Relaxed surfaces of Sc2Zr5O13 (R3)

Miller indices refer to the conventional cell with roughly a = 9.7 Å, c = 17.6 Å. A slab's termination, or an adsorbate's site, needn't be the most stable one. Unless it was free, the lattice is the bulk crystal's, which may come from another functional.

A (0001) slab (52 O, 8 Sc and 20 Zr atoms), relaxed in r2SCAN with the first 37 atoms held:
80
Lattice="9.5698 0 0 -4.7849 8.2877 0 0 0 25.5371" pbc="T T F"
O 7.354 0.32 10.605
O 1.385 1.759 10.605
O 5.616 6.209 10.605
O 4.785 2.763 10.803
Zr -0.701 1.869 11.075
Zr 3.517 6.746 11.075
Zr -2.816 7.961 11.075
Zr 0 5.525 11.302
Zr 5.528 0.885 11.402
Zr 2.787 3.058 11.402
Zr 6.039 4.345 11.402
O 0 0 11.609
O 3.42 0.972 11.877
O 7.018 2.476 11.877
O 3.917 4.84 11.877
O 1.029 3.979 12.247
O -1.853 5.407 12.247
O 0.824 7.189 12.247
O -0.481 1.922 13.29
O 3.361 6.91 13.29
O -2.88 7.743 13.29
O 5.485 1.144 13.56
O 3.033 2.966 13.56
O 5.837 4.178 13.56
Zr 3.321 0.863 14.07
Zr 7.162 2.445 14.07
Zr 3.872 4.98 14.07
Sc 0 0 14.235
Sc 0.89 3.33 14.209
Sc -2.346 5.852 14.209
Sc 1.456 7.393 14.209
O -1.09 4.065 14.704
O 1.809 5.311 14.704
O -0.719 7.199 14.704
O 7.634 0.604 15.016
O 1.491 1.375 15.016
O 5.23 6.309 15.016
O 3.373 1.281 7.613
O 6.774 2.281 7.613
O 4.208 4.726 7.613
O 0.702 3.817 7.764
O -1.83 5.771 7.764
O 1.128 6.987 7.764
Zr -1.41 3.689 8.276
Zr 2.295 5.222 8.276
Zr -0.885 7.664 8.276
Sc 7.147 0.375 8.506
Sc 1.536 1.911 8.506
Sc 4.785 2.763 8.469
Sc 5.672 6.002 8.506
O -0.645 1.656 8.916
O 3.673 6.901 8.916
O -3.029 8.018 8.916
O 5.257 0.774 9.282
O 2.827 3.348 9.282
O 6.271 4.165 9.282
O -0.815 3.893 10.226
O 1.821 5.636 10.226
O -1.006 7.047 10.226
O 3.901 1.093 16.069
O 6.673 2.832 16.069
O 3.78 4.363 16.069
O 0.881 3.503 16.328
O -2.192 5.773 16.328
O 1.311 7.299 16.328
O 0 0 16.524
Zr -1.164 3.914 16.795
Zr 1.977 5.322 16.795
Zr -0.813 7.339 16.795
Zr 7.54 0.422 17.104
Zr 1.381 1.547 17.104
Zr 5.434 6.319 17.104
Zr 4.785 2.763 17.367
O 0 5.525 17.619
O -0.714 2.095 17.715
O 3.328 6.622 17.715
O -2.614 7.859 17.715
O 5.898 1.179 18.046
O 2.857 2.59 18.046
O 5.599 4.518 18.046

A (0001) slab (52 O, 8 Sc and 20 Zr atoms), relaxed in r2SCAN with the first 37 atoms held:
80
Lattice="9.5698 0 0 -4.7849 8.2877 0 0 0 25.5815" pbc="T T F"
O 3.361 1.385 10.565
O 6.69 2.218 10.565
O 4.304 4.685 10.565
O 0.7 3.906 10.836
O -1.752 5.728 10.836
O 1.052 6.941 10.836
Zr -1.464 3.626 11.346
Zr 2.377 5.207 11.346
Zr -0.913 7.742 11.346
Sc 7.224 0.327 11.484
Sc 1.456 1.868 11.484
Sc 4.785 2.763 11.51
Sc 5.675 6.093 11.484
O -0.719 1.674 11.98
O 3.695 6.828 11.98
O -2.976 8.074 11.98
O 5.23 0.784 12.291
O 2.849 3.366 12.291
O 6.276 4.138 12.291
O -0.786 3.886 13.29
O 1.813 5.664 13.29
O -1.027 7.026 13.29
O 7.354 0.32 13.67
O 1.385 1.759 13.67
O 5.616 6.209 13.67
O 4.785 2.763 13.869
Zr -0.701 1.869 14.14
Zr 3.517 6.746 14.14
Zr -2.816 7.961 14.14
Zr 0 5.525 14.367
Zr 5.528 0.885 14.468
Zr 2.787 3.058 14.468
Zr 6.039 4.345 14.468
O 0 0 14.675
O 3.42 0.972 14.943
O 7.018 2.476 14.943
O 3.917 4.84 14.943
O 5.867 0.44 7.628
O -0.898 1.71 7.562
O 2.233 2.987 7.628
O 6.255 4.861 7.628
O 3.753 6.655 7.562
O -2.855 8.21 7.562
O 0 5.525 7.905
Zr 0 0 8.208
Zr 3.054 1.362 8.484
Zr 6.863 1.964 8.484
Zr 4.437 4.962 8.484
O 4.785 2.763 8.563
Zr 0.707 3.679 8.677
Zr -1.952 5.836 8.677
Zr 1.245 7.06 8.677
O -1.413 3.765 9.195
O 2.231 5.181 9.195
O -0.817 7.629 9.195
O 7.673 0.124 9.477
O 1.056 1.581 9.477
O 5.626 6.583 9.477
O 1.058 4.004 15.336
O -1.846 5.369 15.336
O 0.788 7.202 15.336
O -0.435 1.97 16.266
O 3.296 6.926 16.266
O -2.862 7.679 16.266
O 5.438 1.164 16.659
O 3.074 2.996 16.659
O 5.842 4.127 16.659
Zr 3.243 0.774 17.069
Zr 7.278 2.421 17.069
Zr 3.834 5.092 17.069
Sc 0 0 17.165
Sc 0.956 3.379 17.283
Sc -2.337 5.77 17.283
Sc 1.38 7.426 17.283
O -1.222 3.993 17.818
O 1.938 5.233 17.818
O -0.716 7.35 17.818
O 7.639 0.602 17.964
O 1.487 1.371 17.964
O 5.229 6.314 17.964

A (3-2-12) slab (104 O, 16 Sc and 40 Zr atoms), relaxed in r2SCAN with the first 70 atoms held:
160
Lattice="12.4753 0 0 2.9274 12.4921 0 0 0 25.9131" pbc="T T F"
O 2.797 9.057 10.719
O 6.148 10.418 10.665
O 9.286 12.096 10.661
O 5.824 6.869 10.936
O 15.198 12.267 10.893
O 12.426 3.476 11.006
Zr 13.203 8.891 11.161
O 3.02 5.286 11.347
Sc 7.348 5.262 11.265
Zr 13.137 12.275 11.329
Zr 7.189 1.462 11.412
Zr 4.055 3.484 11.491
Sc 10.31 3.515 11.504
Zr 13.346 5.414 11.487
Sc 3.749 7.22 11.465
Zr 6.927 8.649 11.502
Zr 4.081 10.682 11.459
Zr 7.263 12.128 11.481
O 5.007 1.598 11.561
Zr 10.281 7.094 11.63
Zr 0.689 1.612 11.704
Sc 10.249 10.489 11.756
O 2.236 0.01 11.948
O 8.169 3.381 11.97
O 8.261 7.078 12.082
O 11.092 1.605 12.254
O 2.226 2.852 12.341
O 11.405 5.444 12.305
O 14.119 7.274 12.305
O 4.861 8.936 12.253
O 8.147 10.344 12.274
O 13.7 10.462 12.423
O 11.27 12.325 12.377
O 11.431 8.71 12.52
O 6.927 5.224 13.393
O 7.023 1.669 13.502
O 4.598 3.496 13.503
O 3.656 11.095 13.534
O 13.489 5.033 13.611
O 4.152 6.71 13.608
O 6.885 8.472 13.56
O 7.248 12.421 13.583
O 10.138 3.671 13.665
O 10.063 6.881 13.84
O 0.69 1.483 13.883
O 10.219 10.582 13.953
Zr 8.069 3.506 14.107
Sc 5.141 12.368 14.212
Zr 8.003 6.889 14.276
O 13.288 12.392 14.293
Zr 8.212 0.028 14.434
Sc 11.091 1.835 14.412
Zr 1.792 3.264 14.449
Zr 11.422 5.296 14.406
Zr 2.128 6.742 14.427
Zr 4.982 8.568 14.359
Zr 14.324 10.59 14.438
O 2.801 8.704 14.507
Sc 8.104 10.621 14.451
Zr 5.147 1.708 14.577
Sc 5.115 5.103 14.703
Zr 10.957 8.718 14.651
O 12.505 7.116 14.894
O 5.963 10.488 14.916
O 3.126 1.692 15.029
O 12.202 3.55 15.199
O 3.013 4.958 15.221
O 8.885 8.712 15.201
O 6.271 0.058 15.251
O 8.984 1.888 15.252
O 1.643 6.604 7.309
O 5.133 12.357 7.549
O 1.982 3.415 7.568
O 5 1.82 7.669
O 8.373 3.338 7.679
O 14.502 10.728 7.745
O 11.783 1.672 7.787
O 4.861 5.23 7.809
O 9.109 6.93 7.865
O 11.349 5.269 8.034
O 11.199 8.827 7.958
O 5.155 8.871 7.976
O 10.993 12.305 8.02
O 8.162 10.594 8.072
Zr 2.762 5.195 8.21
Zr 2.963 1.681 8.257
Zr 12.443 6.986 8.345
Sc 12.475 10.588 8.413
Zr 9.302 4.977 8.506
Zr 9.187 8.767 8.527
Zr 6.043 10.757 8.527
Sc 6.035 0.119 8.564
Zr 9.044 1.605 8.603
Zr 15.329 12.458 8.598
Zr 5.847 3.565 8.684
Sc 3.062 9.11 8.652
Sc 12.371 3.352 8.77
Zr 5.726 6.989 8.827
O 7.162 5.33 9.053
O 13.488 8.738 9.071
O 13.329 12.413 9.224
O 6.985 1.883 9.346
O 3.711 7.045 9.303
O 4.091 10.817 9.345
O 3.976 0.103 9.423
O 10.326 3.23 9.396
O 3.809 3.326 9.413
O 13.609 5.249 9.441
O 7.28 8.306 9.43
O 1.282 1.598 9.593
O 12.104 7.065 10.462
O 9.712 8.802 10.49
O 12.024 10.542 10.455
O 9.059 1.387 10.616
O 9.422 5.398 10.559
O 5.886 3.961 10.725
O 12.465 9.955 15.242
O 8.544 5.1 15.404
O 6.185 6.974 15.411
O 6.303 3.379 15.457
O 4.61 12.368 16.298
O 4.654 8.745 16.409
O 11.4 1.364 16.46
O 1.81 3.203 16.523
O 11.01 5.621 16.48
O 2.143 6.99 16.544
O 14.54 10.661 16.498
O 11.355 12.109 16.459
O 8.001 10.79 16.6
O 4.993 1.5 16.731
O 11.045 8.522 16.788
O 4.998 5.242 16.935
Sc 12.589 6.957 17.069
Zr 5.835 10.699 17.14
Zr 9.448 1.347 17.349
Zr 2.878 1.51 17.305
Zr 12.34 3.244 17.342
Sc 2.809 4.925 17.27
Zr 9.098 5.145 17.329
Sc 8.913 9.001 17.301
Zr 12.256 10.333 17.301
Zr 9.358 12.3 17.257
Zr 5.843 3.341 17.493
Zr 5.783 7.276 17.46
Sc 15.349 12.313 17.539
O 8.492 6.989 17.643
Zr 2.95 8.875 17.643
O 7.37 1.561 17.905
O 10.216 3.28 17.859
O 13.229 5.081 17.901
O 6.785 8.965 17.937
O 7.416 4.379 18.119
O 13.382 8.784 18.098
O 10.201 10.589 18.095
O 3.833 3.257 18.167
O 13.186 12.214 18.237
O 6.426 12.305 18.19
O 0.824 1.662 18.253
O 3.964 10.543 18.254
O 4.122 7.466 18.533

A (02-21) slab (78 O, 12 Sc and 30 Zr atoms), relaxed in r2SCAN with the first 43 atoms held:
120
Lattice="9.5698 0 0 -4.7849 11.9049 0 0 0 27.7039" pbc="T T F"
O -3.733 10.383 11.642
Sc 4.785 5.079 11.832
O -1.09 11.47 12.017
O 8.543 0.885 12.129
O 6.69 4.033 12.142
Zr 2.787 8.024 12.231
O 0.824 2.89 12.439
O 4.785 7.373 12.379
Zr 3.517 1.647 12.598
Sc 0.89 10.817 12.617
Sc 1.456 4.846 12.696
O 3.033 10.102 12.821
O -2.552 8.351 12.908
O 5.616 1.066 13.012
O 3.361 3.84 12.953
O -0.719 5.283 13
O 1.385 6.947 13.309
Zr -0.701 7.43 13.312
Zr -2.408 10.477 13.447
O 1.813 0.569 13.453
Zr 0 1.585 13.839
O -0.481 9.597 13.774
O 5.23 5.379 13.938
O 7.717 2.477 14.173
Sc 7.224 4.488 14.195
Zr 5.528 7.52 14.345
O 3.42 8.002 14.37
O 3.917 1.985 14.639
O 5.485 9.679 14.594
O -2.216 6.613 14.709
O 1.491 11.149 14.706
O 1.809 4.845 14.836
Zr 6.039 1.409 15.009
Zr 3.872 4.151 15.011
Zr 3.321 10.11 14.985
O 8.784 0.156 15.183
O 0 7.516 15.253
Zr 1.969 6.92 15.447
O -1.936 10.97 15.457
O 1.029 2.146 15.561
O 5.837 3.469 15.673
Sc 0 10.07 15.863
O -1.09 4.556 16.048
O 5.513 3.663 7.9
O -0.185 2.57 8.132
O 3.621 6.382 8.076
Zr 7.564 3.169 8.399
O 0.511 9.791 8.508
Sc 5.525 5.706 8.712
Zr 3.467 8.457 8.714
O 2.345 3.395 8.838
O -1.956 5.117 8.839
O 3.199 10.52 8.845
O 5.446 7.964 8.868
O 4.065 0.458 8.974
Sc 1.268 11.515 8.972
O 6.48 1.659 9.244
Zr 4.238 2.499 9.196
O 1.728 7.449 9.346
Zr 2.414 5.402 9.472
O 0.53 0.353 9.869
O 4.291 4.635 9.911
Zr -0.015 8.538 9.893
Zr 0.77 2.511 9.985
O -1.907 9.41 10.049
Sc -2.279 11.541 10.229
O 8.26 3.042 10.396
O 0.659 4.727 10.458
O 3.905 8.874 10.623
O 2.536 1.668 10.742
O 6.234 6.186 10.688
Zr 6.065 8.309 10.871
Zr 3.968 11.094 10.89
O 1.811 11.643 10.904
Zr -1.467 5.121 10.972
O 4.861 2.445 11.118
O -0.882 7.086 11.139
O 2.813 5.999 11.422
Zr 6.833 1.9 11.46
O 0.988 9.04 11.519
Zr 2.694 1.059 16.128
O 3.779 5.919 16.148
O 1.943 8.969 16.185
O 4.809 0.406 16.397
Sc 0.81 3.912 16.508
O 5.672 7.847 16.521
Zr -1.298 6.626 16.72
Sc -3.345 9.822 16.79
O 2.918 3.384 16.873
O 7.069 1.47 16.994
O -1.435 8.836 16.971
O 0.902 6.056 17.077
O 4.07 10.214 17.092
O -3.493 11.901 17.313
Zr 8.78 0.416 17.582
O 6.645 5.55 17.63
O -0.279 2.616 17.723
Zr 7.196 3.488 17.793
Zr 4.755 6.44 17.781
O 0.498 10.27 17.798
O 3.289 1.202 18.088
Sc 2.382 9.495 18.204
Zr 5.405 0.481 18.368
O 3.029 7.483 18.361
O 5.389 2.547 18.725
O -0.764 7.064 18.738
O 2.469 11.511 18.768
Zr 3.401 3.267 18.883
Zr -0.813 9.264 18.939
O -2.802 9.939 18.945
Zr 1.242 6.554 18.991
O 4.187 5.071 19.099
Zr 2.078 0.139 19.304
O 1.37 4.524 19.28
O 0.095 0.712 19.489
O 7.915 3.603 19.594
Sc 0.164 2.829 19.664
O 1.066 8.553 19.652
O -0.702 11.33 19.745
O 2.222 2.137 20.141
